Relaxed structures from a DFT study of C on O's site in a stack of amorphous Al2O3 between TiN(001) electrodes with 5.2 more O per nm²

They can include metastable forms and reference structures, such as a clean host or a free molecule. Learned potentials proposed many of the starting structures, and made any amorphous part.

A periodic cell (Al68CN65O113Ti65), relaxed in r2SCAN:
312
Lattice="10.79 0 0 0 10.79 0 0.1492 -0.0123 27.499" pbc="T T T"
Ti 8.838 4.179 0.023
N 0.976 0.545 0.127
N 5.156 1.325 0.142
N 9.317 2.18 0.119
N 2.675 2.985 0.139
N 6.801 3.83 0.129
N 0.175 4.618 0.088
Ti 2.31 5.031 0.062
N 4.331 5.47 0.089
N 8.487 6.354 0.096
Ti 10.63 6.856 0.071
Ti 8.069 8.482 0.058
N 7.633 10.471 0.13
N 1.845 7.162 0.224
N 5.95 7.96 0.187
N 10.124 8.849 0.171
N 3.5 9.62 0.198
N 8.883 4.24 2.128
N 9.717 0.108 2.192
Ti 0.988 0.543 2.22
N 3.08 0.922 2.202
Ti 5.158 1.345 2.203
N 7.226 1.755 2.189
Ti 9.306 2.145 2.194
N 0.595 2.582 2.17
Ti 2.696 2.978 2.214
N 4.739 3.406 2.227
Ti 6.781 3.803 2.189
Ti 0.187 4.615 2.174
N 2.257 5.064 2.177
Ti 4.335 5.474 2.23
N 6.396 5.903 2.162
Ti 8.462 6.333 2.172
N 10.553 6.742 2.17
Ti 1.87 7.166 2.244
N 3.911 7.559 2.22
Ti 5.935 7.988 2.212
N 8.051 8.409 2.169
Ti 10.142 8.867 2.244
N 1.423 9.244 2.213
Ti 3.498 9.643 2.229
N 5.566 10.06 2.2
Ti 7.639 10.492 2.217
Ti 9.722 0.093 4.322
N 1.004 0.509 4.321
Ti 3.084 0.918 4.344
N 5.161 1.336 4.315
Ti 7.236 1.757 4.335
N 9.308 2.166 4.308
Ti 0.592 2.578 4.338
N 2.666 2.996 4.316
N 6.814 3.826 4.3
Ti 8.889 4.26 4.274
N 0.178 4.662 4.298
Ti 2.251 5.07 4.305
N 4.325 5.488 4.328
Ti 6.41 5.902 4.34
N 8.481 6.327 4.295
Ti 10.545 6.744 4.274
N 1.835 7.151 4.338
N 5.986 7.983 4.318
Ti 8.067 8.403 4.287
N 10.135 8.816 4.34
Ti 1.412 9.232 4.325
N 3.495 9.639 4.331
Ti 5.575 10.055 4.341
N 7.648 10.474 4.329
Ti 4.742 3.408 4.366
Ti 3.902 7.568 4.362
Ti 1.002 0.479 6.428
Ti 5.165 1.3 6.412
Ti 9.339 2.139 6.423
Ti 2.645 2.98 6.413
Ti 6.868 3.792 6.424
N 8.896 4.25 6.378
Ti 0.181 4.685 6.409
Ti 4.282 5.515 6.429
Ti 8.544 6.353 6.419
N 10.547 6.743 6.425
Ti 1.78 7.165 6.446
Ti 6.014 8.035 6.409
Ti 3.49 9.623 6.426
Ti 7.676 10.473 6.438
N 9.732 0.084 6.458
N 3.083 0.915 6.483
N 7.25 1.744 6.484
N 0.598 2.582 6.477
N 4.742 3.414 6.471
N 2.246 5.076 6.468
N 6.414 5.908 6.452
N 3.913 7.566 6.497
N 8.067 8.41 6.46
Ti 10.121 8.813 6.465
N 1.412 9.221 6.471
N 5.581 10.055 6.478
Ti 6.471 5.91 8.396
N 1.044 0.501 8.498
N 5.16 1.343 8.501
N 9.339 2.151 8.491
N 2.675 2.979 8.497
Ti 4.708 3.363 8.517
N 6.827 3.845 8.462
Ti 9 4.222 8.515
N 0.197 4.689 8.519
N 8.45 6.385 8.466
N 1.792 7.132 8.475
N 6.012 7.971 8.507
N 10.103 8.796 8.544
N 3.505 9.623 8.502
N 4.36 5.517 8.558
Ti 3.957 7.601 8.646
N 7.661 10.477 8.552
Ti 3.093 0.89 8.687
Ti 7.269 1.736 8.664
Ti 0.653 2.536 8.664
Ti 2.136 5.114 8.661
Ti 5.57 10.064 8.746
Ti 1.423 9.188 8.811
Ti 9.773 0.1 8.901
Ti 8.006 8.425 8.852
Ti 10.433 6.764 9.016
C 8.664 4.512 10.441
O 7.171 1.97 10.539
O 4.882 3.794 10.454
O 2.352 5.151 10.517
O 1.578 8.975 10.521
O 5.499 9.941 10.549
O 10.013 0.172 10.585
O 3.144 0.933 10.62
O 0.614 2.614 10.603
O 3.909 7.273 10.552
Al 4.115 5.466 10.742
O 10.127 6.891 10.741
O 7.861 8.482 10.802
O 7.59 4.981 11.018
Al 6.507 3.546 11.052
Al 10.04 3.412 11.496
Al 1.994 1.898 11.646
Al 2.63 8.075 11.582
Al 4.35 0.117 11.769
Al 9.223 7.958 11.852
Al 6.807 9.583 11.932
Al 7.314 1.383 12.31
O 2.684 3.402 12.267
Al 1.809 4.978 12.302
Al 10.103 0.042 12.407
O 9.028 2.277 12.441
O 4.618 5.234 12.433
O 3.572 9.358 12.375
O 8.254 10.616 12.378
O 0.118 4.514 12.529
O 10.436 9.065 12.541
O 5.948 0.257 12.568
O 1.982 6.758 12.564
O 1.026 0.899 12.712
O 6.234 2.927 12.669
Al 4.411 3.274 12.846
O 3.944 1.44 12.99
O 6.028 8.519 13.23
O 8.605 7.77 13.532
Al 4.383 8.753 13.825
O 10.011 0.542 14.244
Al 9.263 2.455 14.202
Al 4.86 5.676 14.18
Al 10.398 8.319 14.177
O 1.885 4.938 14.341
O 8.921 4.236 14.352
Al 10.749 4.629 14.412
O 3.828 7.154 14.381
O 1.456 8.602 14.42
Al 0.963 1.28 14.507
O 4.382 3.955 14.529
O 6.558 6.112 14.511
O 10.684 6.533 14.47
Al 1.939 6.832 14.463
Al 7.111 7.949 14.535
O 0.131 2.825 14.642
Al 3.974 1.029 14.729
O 2.565 2.063 14.948
O 3.818 10.04 14.949
O 7.954 1.578 14.997
Al 2.807 3.756 15.346
Al 7.801 5.139 15.308
O 7.39 9.686 15.319
Al 8.836 10.685 15.41
O 9.863 9.077 15.698
Al 2.235 9.517 15.667
O 1.338 0.19 15.896
O 5.175 1.496 15.933
Al 6.731 2.266 15.985
O 1.514 6.83 16.234
O 6.056 7.943 16.197
O 6.927 3.969 16.281
O 8.664 6.336 16.333
Al 10.523 6.456 16.305
O 10.687 4.715 16.39
O 4.296 5.526 16.587
Al 6.87 9.339 16.979
O 2.327 3.696 17.083
O 8.88 0.111 17.248
Al 5.409 6.664 17.183
O 2.767 8.814 17.218
Al 0.588 3.634 17.548
Al 9.78 9.247 17.49
O 10.787 1.963 17.574
Al 1.305 0.7 17.653
O 6.946 1.891 17.739
O 3.27 0.859 17.825
Al 5.077 1.422 17.835
Al 1.705 7.427 17.845
O 10.508 7.475 17.866
Al 3.583 4.687 17.968
Al 8.241 6.736 18.015
O 8.121 8.511 17.957
O 0.539 9.898 18.033
O 5.639 10.197 17.99
O 6.705 5.856 18.145
O 4.851 3.32 18.197
Al 6.834 3.837 18.154
Al 4.112 9.248 18.222
Al 8.988 1.675 18.276
O 8.7 3.534 18.371
O 2.307 5.891 18.54
O 4.695 7.593 18.517
O 0.349 3.959 19.349
O 9.161 6.161 19.474
O 1.452 0.724 19.556
Al 3.183 1.017 19.625
O 1.418 7.881 19.645
Al 9.424 4.403 19.702
O 5.012 1.261 19.76
O 4.295 5.264 19.8
Al 0.922 9.795 19.791
O 3.713 9.903 19.828
O 6.607 3.781 19.913
Al 10.426 7.429 19.894
O 9.183 1.234 20.04
Al 5.256 6.886 20.109
O 9.969 9.213 20.075
O 3.047 2.769 20.192
Al 4.848 3.331 20.157
Al 2.736 6.287 20.207
Al 5.629 10.3 20.258
O 6.192 8.516 20.379
Al 1.512 3.477 20.644
Al 8.812 10.34 21.008
O 3.737 7.466 21.107
O 7.083 0.159 21.184
O 1.846 5.139 21.228
O 8.89 3.894 21.326
O 6.526 6.195 21.275
O 1.647 9.791 21.431
Al 6.895 4.381 21.54
Al 9.622 2.12 21.649
O 10.628 6.861 21.637
Al 3.369 9.173 21.625
Al 6.956 7.849 21.814
O 0.542 2.662 21.862
O 5.335 3.449 21.934
O 4.883 10.09 21.943
O 8.471 8.698 22.031
O 9.872 0.327 22.252
Al 0.913 5.771 22.545
Al 6.021 0.399 22.692
Al 0.643 10.454 22.74
Al 9.731 7.8 22.865
O 7.275 4.631 23.286
O 4.708 1.369 23.44
O 9.023 2.449 23.396
O 2.75 3.498 23.448
O 1.615 0.915 23.534
Al 4.489 3.318 23.541
O 6.403 7.739 23.511
O 0.209 8.875 23.495
O 3.022 9.432 23.477
Al 1.231 2.706 23.621
Al 9.001 4.319 23.642
O 0.13 4.569 23.608
O 1.992 6.729 23.57
O 9.005 6.448 23.715
O 4.673 5.287 23.79
O 7.329 10.631 23.799
Al 3.288 0.374 23.987
Al 6.272 5.952 23.965
Al 1.804 8.376 24.216
Al 8.526 1.073 24.431
Al 3.239 5.875 24.556
Al 6.952 9.048 24.63
O 9.72 0.253 25.445
O 0.688 2.875 25.434
O 4.874 3.315 25.398
O 9.198 4.531 25.514
Al 0.334 4.761 25.495
Al 8.754 6.475 25.505
O 3.789 7.298 25.508
O 7.447 1.819 25.6
O 6.902 6.021 25.611
O 8.234 8.293 25.605
O 5.672 9.717 25.609
O 3.254 0.763 25.669
O 2.142 5.089 25.683
O 10.636 6.561 25.736
O 1.577 9.103 25.745
Ti 4.895 3.366 27.105
Ti 9.864 0.104 27.2
Ti 7.344 1.726 27.323
Ti 0.754 2.511 27.264
Ti 3.996 7.545 27.251
Ti 5.662 10.005 27.342
Ti 3.248 0.911 27.376
Ti 6.482 5.907 27.451
Ti 1.571 9.266 27.457

A periodic cell (Al68CN65O113Ti65), relaxed in r2SCAN:
312
Lattice="10.79 0 0 0 10.79 0 0.1492 -0.0123 27.499" pbc="T T T"
Ti 8.81 4.175 0.019
N 0.957 0.546 0.12
N 5.138 1.327 0.137
N 9.294 2.18 0.113
N 2.656 2.987 0.131
N 6.785 3.828 0.119
N 0.157 4.622 0.089
Ti 2.297 5.033 0.061
N 4.309 5.473 0.08
N 8.469 6.357 0.098
Ti 10.611 6.854 0.071
Ti 8.049 8.488 0.056
N 7.613 10.468 0.126
N 1.823 7.164 0.225
N 5.928 7.965 0.178
N 10.105 8.848 0.172
N 3.481 9.62 0.192
N 8.859 4.242 2.116
N 6.373 5.905 2.146
N 9.693 0.109 2.19
Ti 0.968 0.541 2.219
N 3.059 0.924 2.192
Ti 5.131 1.35 2.199
N 7.203 1.757 2.182
Ti 9.286 2.148 2.186
N 0.571 2.585 2.153
Ti 2.671 2.979 2.211
N 4.716 3.409 2.214
Ti 6.763 3.804 2.196
Ti 0.157 4.618 2.179
N 2.233 5.067 2.173
Ti 4.318 5.476 2.23
Ti 8.437 6.331 2.176
N 10.529 6.744 2.176
Ti 1.85 7.171 2.248
N 3.887 7.561 2.213
Ti 5.913 7.987 2.213
N 8.028 8.409 2.168
Ti 10.116 8.867 2.248
N 1.399 9.245 2.212
Ti 3.478 9.649 2.23
N 5.543 10.062 2.196
Ti 7.612 10.498 2.221
Ti 9.692 0.111 4.324
N 0.976 0.517 4.322
Ti 3.054 0.932 4.335
N 5.135 1.342 4.315
Ti 7.214 1.764 4.325
N 9.282 2.174 4.317
Ti 0.558 2.588 4.304
N 2.638 3 4.318
Ti 4.722 3.417 4.346
N 6.79 3.834 4.318
Ti 8.868 4.252 4.258
N 0.148 4.662 4.314
Ti 2.22 5.068 4.3
N 4.301 5.489 4.332
Ti 6.383 5.901 4.302
N 8.45 6.325 4.312
Ti 10.517 6.734 4.284
N 1.806 7.152 4.339
N 5.96 7.983 4.323
Ti 8.041 8.403 4.295
N 10.108 8.82 4.342
Ti 1.383 9.231 4.327
N 3.468 9.642 4.328
Ti 5.553 10.061 4.337
N 7.624 10.48 4.327
Ti 3.878 7.561 4.359
N 9.7 0.099 6.448
Ti 0.966 0.503 6.441
Ti 5.131 1.325 6.412
N 0.558 2.595 6.442
Ti 2.601 2.994 6.423
N 8.869 4.253 6.407
Ti 0.123 4.673 6.449
Ti 4.293 5.502 6.447
N 10.51 6.741 6.436
Ti 1.755 7.154 6.441
Ti 5.993 7.999 6.413
Ti 3.464 9.64 6.412
Ti 7.644 10.476 6.429
N 3.051 0.923 6.469
N 7.218 1.758 6.464
Ti 9.305 2.192 6.479
N 4.709 3.415 6.465
Ti 6.826 3.84 6.452
N 2.21 5.079 6.462
N 6.383 5.914 6.458
Ti 8.482 6.327 6.463
N 3.882 7.57 6.484
N 8.039 8.41 6.46
Ti 10.092 8.809 6.459
N 1.383 9.227 6.461
N 5.553 10.057 6.467
N 1.019 0.504 8.477
N 5.118 1.335 8.475
N 9.301 2.148 8.492
N 2.649 2.987 8.467
N 6.761 3.82 8.458
N 0.161 4.695 8.544
N 4.282 5.508 8.493
N 8.427 6.412 8.497
N 1.765 7.142 8.478
N 5.982 7.993 8.501
N 10.082 8.815 8.534
N 3.477 9.635 8.493
N 7.634 10.481 8.534
Ti 4.664 3.349 8.623
Ti 3.886 7.613 8.643
Ti 3.055 0.884 8.706
Ti 7.233 1.708 8.714
Ti 2.143 5.118 8.727
Ti 6.422 5.974 8.707
Ti 5.543 10.052 8.742
Ti 8.859 4.263 8.827
Ti 1.395 9.207 8.815
Ti 9.759 0.114 8.899
Ti 0.605 2.579 8.881
Ti 8.003 8.45 8.869
Ti 10.442 6.793 9.007
O 7.113 1.915 10.488
O 4.81 3.629 10.48
O 2.465 5.182 10.514
O 6.15 5.697 10.472
O 3.862 7.337 10.511
O 1.562 9.012 10.523
O 10.026 0.179 10.576
O 3.177 0.883 10.6
O 0.871 2.494 10.569
C 8.533 4.39 10.624
O 5.542 9.963 10.552
Al 4.329 5.553 10.74
O 10.184 6.967 10.727
O 7.898 8.541 10.798
Al 6.657 3.817 10.858
Al 2.614 8.107 11.585
Al 4.399 0.118 11.742
Al 2.113 1.862 11.742
Al 9.258 8.005 11.844
Al 6.85 9.65 11.947
Al 9.398 4.027 12.23
Al 7.314 1.492 12.257
O 2.694 3.416 12.312
Al 1.894 4.999 12.274
Al 10.126 0.095 12.401
O 3.603 9.368 12.363
O 8.275 10.685 12.375
O 9.002 2.295 12.543
O 6.307 3.087 12.528
O 4.471 5.261 12.484
O 5.971 0.325 12.587
O 0.201 4.582 12.608
O 1.995 6.787 12.578
O 10.451 9.112 12.565
Al 4.477 3.345 12.725
O 1.065 0.88 12.757
O 3.93 1.458 12.915
O 6.068 8.563 13.226
O 8.643 7.76 13.523
Al 4.415 8.764 13.81
O 8.974 4.274 14.145
Al 4.865 5.661 14.193
Al 10.446 8.331 14.183
O 10.043 0.544 14.285
Al 9.339 2.326 14.272
O 1.986 4.957 14.41
O 3.871 7.178 14.405
O 1.497 8.621 14.43
Al 1.025 1.281 14.531
O 4.489 3.9 14.507
Al 0.126 4.633 14.472
O 6.586 6.106 14.466
O 10.732 6.542 14.484
Al 1.99 6.851 14.474
Al 7.141 7.951 14.518
Al 4.036 1.053 14.667
O 0.165 2.825 14.709
O 2.622 2.06 14.949
O 3.86 10.066 14.925
O 8.026 1.567 15.123
Al 7.851 5.142 15.234
O 7.426 9.674 15.332
Al 2.926 3.745 15.354
Al 8.875 10.66 15.456
O 9.898 9.063 15.721
Al 2.293 9.535 15.666
O 1.374 0.192 15.914
O 5.205 1.49 15.923
Al 6.75 2.27 16.003
O 7.03 3.966 16.243
O 1.535 6.852 16.247
O 6.09 7.919 16.186
O 8.694 6.321 16.298
Al 10.55 6.476 16.303
O 10.7 4.72 16.385
O 4.324 5.498 16.562
Al 6.891 9.314 16.982
O 2.358 3.693 17.08
Al 5.439 6.64 17.167
O 2.816 8.815 17.214
O 8.912 0.084 17.295
Al 0.619 3.625 17.541
Al 9.806 9.231 17.524
O 10.813 1.955 17.58
Al 1.336 0.691 17.664
O 3.288 0.872 17.833
Al 5.088 1.423 17.83
O 6.952 1.903 17.754
Al 1.729 7.446 17.852
O 10.517 7.46 17.88
Al 3.602 4.688 17.971
Al 8.27 6.708 17.992
O 8.139 8.48 17.956
O 0.586 9.873 18.036
O 5.667 10.186 17.991
O 6.737 5.822 18.116
O 4.873 3.324 18.186
Al 6.872 3.837 18.15
Al 4.153 9.228 18.23
Al 9.018 1.666 18.287
O 8.73 3.522 18.375
O 2.338 5.902 18.534
O 4.737 7.57 18.508
O 0.376 3.956 19.343
O 9.174 6.144 19.469
O 1.471 0.717 19.565
Al 3.203 1.013 19.629
Al 9.449 4.393 19.707
O 1.432 7.871 19.655
O 5.03 1.26 19.761
O 4.311 5.259 19.8
Al 0.943 9.786 19.799
O 3.734 9.893 19.825
O 6.628 3.78 19.91
Al 10.434 7.418 19.894
O 9.203 1.233 20.05
Al 5.269 6.883 20.117
O 9.98 9.21 20.058
O 3.066 2.765 20.195
Al 4.869 3.326 20.151
Al 2.747 6.282 20.209
Al 5.647 10.301 20.26
O 6.202 8.516 20.385
Al 1.53 3.469 20.646
Al 8.829 10.337 21.01
O 3.753 7.462 21.105
O 7.099 0.158 21.186
O 1.854 5.135 21.226
O 8.909 3.892 21.332
O 6.543 6.194 21.271
O 1.665 9.783 21.437
Al 6.909 4.38 21.538
O 10.63 6.855 21.636
Al 3.386 9.168 21.63
Al 9.639 2.113 21.658
Al 6.975 7.847 21.813
O 0.557 2.662 21.868
O 5.347 3.447 21.931
O 4.893 10.097 21.943
O 8.49 8.698 22.027
O 9.893 0.318 22.254
Al 0.915 5.763 22.542
Al 6.031 0.405 22.691
Al 0.661 10.445 22.749
Al 9.744 7.798 22.871
O 7.28 4.63 23.284
O 4.716 1.373 23.44
O 9.025 2.442 23.398
O 1.631 0.914 23.533
Al 4.497 3.32 23.538
O 2.755 3.512 23.456
O 6.406 7.741 23.505
O 0.229 8.865 23.498
O 3.038 9.427 23.482
Al 1.242 2.704 23.632
Al 9.004 4.314 23.64
O 10.916 4.57 23.61
O 1.996 6.718 23.563
O 9 6.454 23.716
O 4.677 5.289 23.786
O 7.331 10.628 23.799
Al 3.302 0.37 23.989
Al 6.276 5.953 23.963
Al 1.83 8.362 24.228
Al 8.522 1.073 24.437
Al 3.232 5.854 24.55
Al 6.942 9.05 24.629
O 9.713 0.248 25.448
O 0.68 2.874 25.437
O 4.867 3.319 25.396
O 9.187 4.53 25.512
Al 0.321 4.758 25.5
Al 8.74 6.476 25.505
O 3.752 7.299 25.497
O 7.433 1.817 25.596
O 6.893 6.025 25.61
O 8.222 8.296 25.607
O 5.656 9.719 25.6
O 3.251 0.764 25.668
O 2.128 5.088 25.685
O 10.622 6.561 25.739
O 1.567 9.107 25.745
Ti 4.881 3.368 27.103
Ti 9.847 0.105 27.203
Ti 3.974 7.548 27.243
Ti 7.322 1.725 27.32
Ti 0.738 2.515 27.276
Ti 5.64 10.002 27.336
Ti 3.228 0.914 27.375
Ti 6.465 5.912 27.457
Ti 1.551 9.267 27.457

A periodic cell (Al68CN65O113Ti65), relaxed in r2SCAN:
312
Lattice="10.79 0 0 0 10.79 0 0.1492 -0.0123 27.499" pbc="T T T"
Ti 8.847 4.181 0.042
N 0.99 0.551 0.132
N 5.169 1.33 0.146
N 9.329 2.182 0.124
N 2.692 2.99 0.143
N 6.815 3.833 0.142
N 0.191 4.622 0.099
Ti 2.331 5.035 0.067
N 4.343 5.473 0.092
N 8.499 6.359 0.103
Ti 10.643 6.861 0.08
Ti 8.082 8.487 0.069
N 7.647 10.476 0.131
N 1.857 7.168 0.23
N 5.963 7.966 0.189
N 10.138 8.851 0.177
N 3.515 9.627 0.199
N 8.899 4.246 2.143
N 9.732 0.112 2.192
Ti 1 0.547 2.223
N 3.099 0.928 2.207
Ti 5.179 1.357 2.208
N 7.242 1.762 2.196
Ti 9.319 2.144 2.202
N 0.611 2.587 2.173
Ti 2.722 2.984 2.224
N 4.757 3.412 2.234
Ti 6.796 3.807 2.209
Ti 0.2 4.616 2.192
N 2.277 5.068 2.181
Ti 4.361 5.476 2.239
N 6.411 5.907 2.169
Ti 8.47 6.34 2.185
N 10.567 6.745 2.179
N 3.926 7.563 2.221
Ti 5.946 7.991 2.216
N 8.065 8.413 2.175
N 1.438 9.249 2.214
Ti 3.51 9.654 2.234
N 5.582 10.064 2.204
Ti 7.656 10.494 2.222
Ti 1.893 7.171 2.251
Ti 10.159 8.874 2.252
Ti 9.731 0.107 4.323
N 1.022 0.515 4.317
N 5.178 1.343 4.33
Ti 7.247 1.756 4.338
N 9.322 2.171 4.317
Ti 0.617 2.59 4.344
N 2.688 3.002 4.317
Ti 8.91 4.253 4.29
N 0.195 4.665 4.302
Ti 2.264 5.078 4.31
Ti 6.425 5.905 4.331
N 8.489 6.326 4.315
Ti 10.552 6.738 4.288
N 1.849 7.157 4.335
N 6.002 7.984 4.326
Ti 8.068 8.402 4.293
N 10.148 8.821 4.34
Ti 1.435 9.23 4.328
N 3.513 9.642 4.327
Ti 5.591 10.065 4.345
N 7.665 10.48 4.33
Ti 3.109 0.924 4.353
Ti 4.767 3.416 4.371
N 6.838 3.835 4.354
N 4.347 5.49 4.35
Ti 3.932 7.571 4.37
Ti 1.001 0.483 6.416
Ti 5.212 1.331 6.436
Ti 9.336 2.142 6.434
Ti 2.694 2.996 6.407
N 8.922 4.25 6.433
Ti 0.22 4.696 6.378
Ti 8.522 6.366 6.436
N 10.559 6.749 6.429
Ti 1.802 7.169 6.432
Ti 6.033 7.991 6.425
Ti 10.14 8.817 6.444
Ti 3.506 9.634 6.409
Ti 7.697 10.471 6.436
N 9.748 0.09 6.456
N 3.102 0.918 6.474
N 7.269 1.753 6.479
N 0.619 2.59 6.468
N 4.771 3.42 6.522
Ti 6.848 3.839 6.477
N 2.264 5.083 6.476
Ti 4.331 5.508 6.481
N 6.43 5.922 6.492
N 3.925 7.571 6.494
N 8.083 8.412 6.466
N 1.427 9.226 6.463
N 5.597 10.055 6.477
N 1.051 0.497 8.479
N 5.164 1.331 8.487
N 9.389 2.154 8.485
N 2.694 2.982 8.49
Ti 9.039 4.23 8.485
N 0.195 4.698 8.546
N 4.319 5.521 8.527
N 8.5 6.397 8.486
N 1.798 7.151 8.474
N 6.024 8.005 8.504
N 3.512 9.63 8.49
N 7.694 10.452 8.52
Ti 3.103 0.855 8.62
Ti 0.686 2.559 8.644
Ti 4.633 3.326 8.644
N 6.865 3.827 8.623
Ti 3.91 7.624 8.624
N 10.123 8.823 8.555
Ti 2.165 5.135 8.685
Ti 6.507 6.047 8.699
Ti 5.58 10.034 8.721
Ti 7.306 1.656 8.788
Ti 8.059 8.474 8.848
Ti 1.417 9.204 8.787
Ti 9.816 0.123 8.905
Ti 10.471 6.793 8.992
C 7.56 3.959 9.786
O 7.151 1.565 10.504
O 0.861 2.576 10.531
O 4.798 3.691 10.514
O 2.45 5.204 10.512
O 6.14 5.899 10.53
O 3.834 7.364 10.528
O 1.521 9.022 10.512
O 9.998 0.248 10.621
O 3.189 0.855 10.567
O 5.517 9.912 10.558
Al 4.28 5.608 10.698
O 10.117 6.828 10.726
O 7.884 8.513 10.798
Al 6.343 4.257 11.332
Al 2.557 8.099 11.555
Al 4.369 0.055 11.7
Al 2.264 1.887 11.675
Al 9.203 7.89 11.826
Al 10.593 2.742 11.914
Al 6.773 9.584 11.928
Al 1.771 4.998 12.202
Al 7.237 1.415 12.262
O 2.703 3.478 12.289
O 3.52 9.362 12.366
O 8.168 10.611 12.434
Al 9.947 10.741 12.397
O 8.989 2.26 12.461
O 0.125 4.37 12.494
O 4.776 5.171 12.473
O 1.932 6.757 12.541
O 10.408 9.024 12.497
O 5.875 0.278 12.629
O 0.849 1.294 12.64
O 6.292 3.008 12.628
Al 4.421 3.309 12.795
O 3.821 1.441 12.881
O 5.994 8.525 13.229
O 8.575 7.761 13.523
Al 4.34 8.739 13.799
O 10.062 0.358 14.204
Al 9.078 2.62 14.2
Al 10.368 8.329 14.163
O 8.862 4.363 14.3
O 1.836 4.933 14.342
Al 4.818 5.642 14.316
O 3.783 7.136 14.349
Al 10.727 4.651 14.386
O 10.666 6.536 14.435
Al 1.898 6.833 14.432
O 1.425 8.619 14.387
Al 0.846 1.281 14.539
O 4.344 3.892 14.527
O 6.522 6.129 14.547
Al 7.082 7.97 14.527
Al 3.927 1.021 14.662
O 10.755 2.807 14.657
O 2.479 2.032 14.876
O 3.771 10.042 14.913
O 7.974 1.567 15.023
Al 2.746 3.714 15.283
Al 7.765 5.184 15.349
O 7.396 9.692 15.323
Al 8.859 10.659 15.41
O 9.851 9.006 15.732
Al 2.203 9.509 15.659
O 1.306 0.186 15.902
O 5.127 1.488 15.877
Al 6.696 2.23 15.975
O 1.478 6.872 16.21
O 6.029 7.971 16.189
O 6.928 3.936 16.25
O 8.654 6.358 16.345
Al 10.498 6.484 16.287
O 10.667 4.731 16.368
O 4.333 5.549 16.504
O 2.32 3.707 17.026
Al 6.858 9.347 16.977
O 8.909 0.11 17.243
Al 5.422 6.681 17.18
O 2.773 8.81 17.204
Al 0.585 3.654 17.53
Al 9.776 9.233 17.52
O 10.807 1.972 17.566
Al 1.309 0.692 17.662
O 6.894 1.872 17.717
O 3.241 0.882 17.818
Al 5.042 1.418 17.819
Al 1.686 7.438 17.832
Al 3.587 4.696 17.897
O 10.491 7.457 17.886
Al 8.239 6.742 18.032
O 8.1 8.518 17.969
O 0.555 9.875 18.032
O 5.615 10.203 17.965
Al 6.821 3.809 18.136
O 6.711 5.839 18.101
O 4.833 3.334 18.162
Al 4.11 9.235 18.222
Al 9.029 1.663 18.273
O 8.69 3.505 18.349
O 2.329 5.9 18.488
O 4.701 7.585 18.517
O 0.343 3.971 19.327
O 9.144 6.145 19.484
O 1.442 0.715 19.56
Al 3.172 1.022 19.627
O 1.418 7.853 19.644
O 4.997 1.263 19.743
Al 9.407 4.385 19.686
O 4.29 5.272 19.782
Al 0.92 9.785 19.797
O 3.703 9.902 19.819
O 6.591 3.787 19.892
Al 10.42 7.41 19.907
O 9.19 1.22 20.028
Al 4.826 3.364 20.146
Al 5.242 6.891 20.127
O 9.963 9.202 20.052
O 3.034 2.777 20.175
Al 2.723 6.295 20.175
Al 5.619 10.311 20.266
O 6.181 8.523 20.386
Al 1.502 3.486 20.635
Al 8.81 10.332 21.008
O 3.726 7.466 21.098
O 7.08 0.161 21.184
O 1.834 5.152 21.203
O 8.87 3.864 21.295
O 6.529 6.196 21.259
O 1.639 9.776 21.431
Al 6.898 4.375 21.53
O 10.626 6.859 21.645
Al 3.363 9.171 21.633
Al 9.62 2.116 21.651
Al 6.96 7.846 21.814
O 0.536 2.67 21.852
O 5.327 3.462 21.921
O 4.872 10.103 21.941
O 8.479 8.692 22.022
O 9.879 0.321 22.239
Al 0.923 5.769 22.548
Al 6.022 0.398 22.702
Al 0.645 10.451 22.749
Al 9.732 7.796 22.88
O 7.283 4.631 23.276
O 4.711 1.377 23.437
O 9.028 2.448 23.399
O 2.749 3.505 23.428
O 1.617 0.922 23.524
Al 4.489 3.327 23.539
O 6.412 7.738 23.51
O 0.211 8.872 23.502
O 3.018 9.438 23.477
Al 1.23 2.716 23.623
O 0.133 4.568 23.609
O 2.001 6.73 23.569
Al 9.002 4.317 23.675
O 9.007 6.445 23.727
O 4.679 5.295 23.789
O 7.335 10.63 23.8
Al 3.288 0.383 23.991
Al 6.283 5.949 23.978
Al 1.81 8.374 24.229
Al 8.525 1.079 24.447
Al 3.25 5.886 24.565
Al 6.958 9.047 24.64
O 9.729 0.258 25.446
O 0.699 2.88 25.438
O 4.879 3.323 25.394
O 9.208 4.53 25.526
Al 0.346 4.762 25.508
Al 8.76 6.479 25.522
O 3.791 7.311 25.509
O 7.45 1.83 25.607
O 6.914 6.019 25.618
O 8.245 8.296 25.607
O 5.679 9.722 25.611
O 3.258 0.773 25.67
O 2.155 5.092 25.686
O 10.646 6.562 25.742
O 1.582 9.115 25.749
Ti 4.909 3.371 27.104
Ti 9.875 0.11 27.205
Ti 7.359 1.732 27.337
Ti 0.767 2.517 27.276
Ti 4.011 7.552 27.257
Ti 5.676 10.01 27.348
Ti 3.261 0.918 27.38
Ti 6.501 5.909 27.474
Ti 1.585 9.27 27.465
